Relaxed structures: KGaH2

In KGaH2, a fraction x of the Ga atoms was replaced by In. Every composition used one cell of 8 atoms with 2 of these sites, and the atoms and the lattice relaxed.

KGaH2 (Cmcm), relaxed in SG4 (VASP):
{"group": "Cmcm", "cell": {"a": 5.334, "b": 11.797, "c": 4.517}, "sites": [["Ga", "4c", 0, 0.4513, 0.75], ["H", "8g", 0.2322, 0.3597, 0.75], ["K", "4c", 0, 0.1474, 0.75]]}

KGaH2 (Cmcm), relaxed in LDA (Quantum ESPRESSO):
{"group": "Cmcm", "cell": {"a": 5.176, "b": 11.424, "c": 4.439}, "sites": [["Ga", "4c", 0, 0.4505, 0.75], ["H", "8g", 0.238, 0.3568, 0.75], ["K", "4c", 0, 0.1468, 0.75]]}

KGaH2 (Cmcm), relaxed in rSCAN (VASP):
{"group": "Cmcm", "cell": {"a": 5.388, "b": 11.845, "c": 4.523}, "sites": [["Ga", "4c", 0, 0.4514, 0.75], ["H", "8g", 0.2292, 0.3602, 0.75], ["K", "4c", 0, 0.1485, 0.75]]}

KGaH2 (Cmcm), relaxed in PBEsol0 (our DFT code):
{"group": "Cmcm", "cell": {"a": 5.34, "b": 11.781, "c": 4.487}, "sites": [["Ga", "4c", 0, 0.4508, 0.75], ["H", "8g", 0.2317, 0.3593, 0.75], ["K", "4c", 0, 0.1489, 0.75]]}

K2InGaH4 (Amm2), relaxed in SG4 (VASP):
{"group": "Amm2", "cell": {"a": 4.739, "b": 5.407, "c": 12.157}, "sites": [["Ga", "2a", 0, 0, 0.5556], ["H", "4d", 0, 0.2312, 0.6429], ["H", "4e", 0.5, 0.2493, 0.8518], ["In", "2b", 0.5, 0, 0.4526], ["K", "2a", 0, 0, 0.8509], ["K", "2b", 0.5, 0, 0.1514]]}

K2InGaH4 (Amm2), relaxed in LDA (Quantum ESPRESSO):
{"group": "Amm2", "cell": {"a": 4.655, "b": 5.233, "c": 11.792}, "sites": [["Ga", "2a", 0, 0, 0.5565], ["H", "4d", 0, 0.2377, 0.6458], ["H", "4e", 0.5, 0.2427, 0.8492], ["In", "2b", 0.5, 0, 0.4517], ["K", "2a", 0, 0, 0.8512], ["K", "2b", 0.5, 0, 0.1505]]}

K2InGaH4 (Amm2), relaxed in rSCAN (VASP):
{"group": "Amm2", "cell": {"a": 4.752, "b": 5.456, "c": 12.215}, "sites": [["Ga", "2a", 0, 0, 0.5557], ["H", "4d", 0, 0.2283, 0.6426], ["H", "4e", 0.5, 0.2474, 0.3523], ["In", "2b", 0.5, 0, 0.453], ["K", "2a", 0, 0, 0.8491], ["K", "2b", 0.5, 0, 0.1523]]}

K2InGaH4 (Amm2), relaxed in PBEsol0 (our DFT code):
{"group": "Amm2", "cell": {"a": 4.705, "b": 5.415, "c": 12.152}, "sites": [["Ga", "2a", 0, 0, 0.556], ["H", "4d", 0, 0.2305, 0.6432], ["H", "4e", 0.5, 0.2491, 0.352], ["In", "2b", 0.5, 0, 0.4524], ["K", "2a", 0, 0, 0.8488], ["K", "2b", 0.5, 0, 0.1524]]}

KInH2 (Cmcm), relaxed in PBEsol (our DFT code) (doubtful: two programs disagree under PBEsol):
{"group": "Cmcm", "cell": {"a": 5.444, "b": 12.464, "c": 4.936}, "sites": [["H", "8g", 0.249, 0.151, 0.25], ["In", "4c", 0, 0.4458, 0.75], ["K", "4c", 0, 0.1531, 0.75]]}

KInH2 (Cmcm), relaxed in r2SCAN (our DFT code) (doubtful: two programs disagree under PBEsol):
{"group": "Cmcm", "cell": {"a": 5.539, "b": 12.58, "c": 4.973}, "sites": [["H", "8g", 0.246, 0.3496, 0.75], ["In", "4c", 0, 0.446, 0.75], ["K", "4c", 0, 0.1534, 0.75]]}

KInH2 (Cmcm), relaxed in SG4 (VASP):
{"group": "Cmcm", "cell": {"a": 5.468, "b": 12.496, "c": 4.951}, "sites": [["H", "8g", 0.2498, 0.1505, 0.25], ["In", "4c", 0, 0.4457, 0.75], ["K", "4c", 0, 0.1522, 0.75]]}

KInH2 (Cmcm), relaxed in rSCAN (VASP):
{"group": "Cmcm", "cell": {"a": 5.532, "b": 12.57, "c": 4.97}, "sites": [["H", "8g", 0.2462, 0.3496, 0.75], ["In", "4c", 0, 0.4458, 0.75], ["K", "4c", 0, 0.1537, 0.75]]}

KInH2 (Cmcm), relaxed in PBEsol0 (our DFT code):
{"group": "Cmcm", "cell": {"a": 5.477, "b": 12.498, "c": 4.91}, "sites": [["H", "8g", 0.2485, 0.3497, 0.75], ["In", "4c", 0, 0.4456, 0.75], ["K", "4c", 0, 0.1538, 0.75]]}

KInH2 (Cmcm), relaxed in LDA (SIESTA):
{"group": "Cmcm", "cell": {"a": 5.277, "b": 12.105, "c": 4.874}, "sites": [["H", "8g", 0.2405, 0.1545, 0.25], ["In", "4c", 0, 0.4443, 0.75], ["K", "4c", 0, 0.1506, 0.75]]}
